Relaxed structures: K0.5Ag0.5TaO3/CaTiO3 on SrTiO3(001)

Each layer is strained to the substrate's lattice, and an alloy is one ordered cell. In a superlattice, the layers' middles were held while the interfaces relaxed.

A superlattice of the two layers (Ag6Ca11K7O72Ta13Ti11), relaxed in r2SCAN:
120
Lattice="5.524 0 0 0 5.524 0 0 0 46.6567" pbc="T T T"
O 3.956 1.25 0.266
O 4.248 4.046 0.316
Ca 5.499 2.574 1.843
O 0.373 0.148 1.879
O 2.351 2.776 1.899
Ca 2.759 5.362 1.896
O 4.331 3.902 3.448
O 3.931 1.141 3.495
Ti 5.5 0.117 3.772
Ti 2.797 2.865 3.781
O 1.609 4.33 4.048
O 1.142 1.561 4.093
Ca 2.716 0.24 5.644
O 3.2 2.647 5.649
Ca 0.045 3.008 5.648
O 5.084 5.388 5.648
O 1.195 1.57 7.217
O 1.567 4.332 7.217
Ti 0 0 7.527
Ti 2.762 2.762 7.527
O 3.957 1.192 7.837
O 4.329 3.954 7.837
O 0.437 0.104 9.408
Ca 5.482 2.551 9.408
O 2.325 2.866 9.408
Ca 2.804 5.313 9.408
O 3.957 1.192 10.98
O 4.329 3.954 10.98
Ti 0 0 11.29
Ti 2.762 2.762 11.29
O 1.195 1.57 11.6
O 1.567 4.332 11.6
Ca 2.72 0.211 13.172
O 3.199 2.658 13.172
Ca 0.042 2.973 13.172
O 5.087 5.42 13.172
O 1.157 1.552 14.72
O 1.6 4.316 14.754
Ti 5.502 0.115 15.037
Ti 2.788 2.861 15.042
O 3.942 1.139 15.342
O 4.328 3.909 15.369
O 0.413 0.134 16.926
O 2.344 2.801 16.919
Ca 5.489 2.596 16.994
Ca 2.788 5.329 16.959
O 3.978 1.293 18.543
O 4.243 4.046 18.538
Ti 2.701 2.653 18.789
Ti 0.02 5.432 18.779
O 1.41 4.229 18.942
O 1.162 1.588 19.078
Ca 5.482 2.899 20.622
K 2.745 0.038 20.665
O 3.068 2.819 20.768
O 5.336 5.363 20.782
O 1.19 1.575 22.429
O 1.528 4.278 22.633
Ta 5.521 0.039 22.706
Ta 2.777 2.779 22.707
O 3.97 1.201 22.761
O 4.348 3.938 22.908
O 0.131 0.15 24.71
Ag 0.028 2.747 24.731
O 2.576 2.67 24.706
K 2.789 5.483 24.717
O 4.259 4.026 26.507
O 4.022 1.258 26.685
Ta 2.762 2.754 26.7
O 1.506 4.266 26.714
Ta 0.006 5.518 26.699
O 1.261 1.501 26.897
K 2.744 0.02 28.693
Ag 5.508 2.776 28.696
O 2.917 2.851 28.69
O 5.428 5.377 28.691
O 1.26 1.502 30.506
Ta 0 0 30.682
O 4.018 1.256 30.682
Ta 2.762 2.762 30.682
O 1.506 4.268 30.682
O 4.264 4.022 30.859
O 0.089 0.143 32.679
Ag 0.015 2.747 32.679
O 2.619 2.673 32.679
K 2.783 5.503 32.679
O 4.264 4.022 34.499
Ta 0 0 34.676
O 4.018 1.256 34.676
Ta 2.762 2.762 34.676
O 1.506 4.268 34.676
O 1.26 1.502 34.852
K 2.741 0.021 36.673
Ag 5.509 2.777 36.673
O 2.905 2.851 36.673
O 5.435 5.381 36.673
O 1.259 1.503 38.484
Ta 2.761 2.759 38.642
O 4.015 1.255 38.676
O 1.508 4.264 38.664
Ta 0.002 5.521 38.696
O 4.26 4.017 38.849
O 0.106 0.136 40.664
Ag 0.011 2.734 40.663
O 2.597 2.668 40.661
K 2.782 5.495 40.665
O 4.273 4.009 42.452
O 4.023 1.246 42.635
Ta 2.769 2.76 42.607
Ta 5.523 0 42.715
O 1.511 4.249 42.7
O 1.28 1.484 42.857
O 3.005 2.826 44.65
K 2.748 0.025 44.667
Ag 5.502 2.787 44.66
O 5.38 5.38 44.661
O 1.148 1.6 46.412
Ta 2.728 2.706 46.573
O 1.527 4.343 46.604
Ti 0.02 5.428 46.625
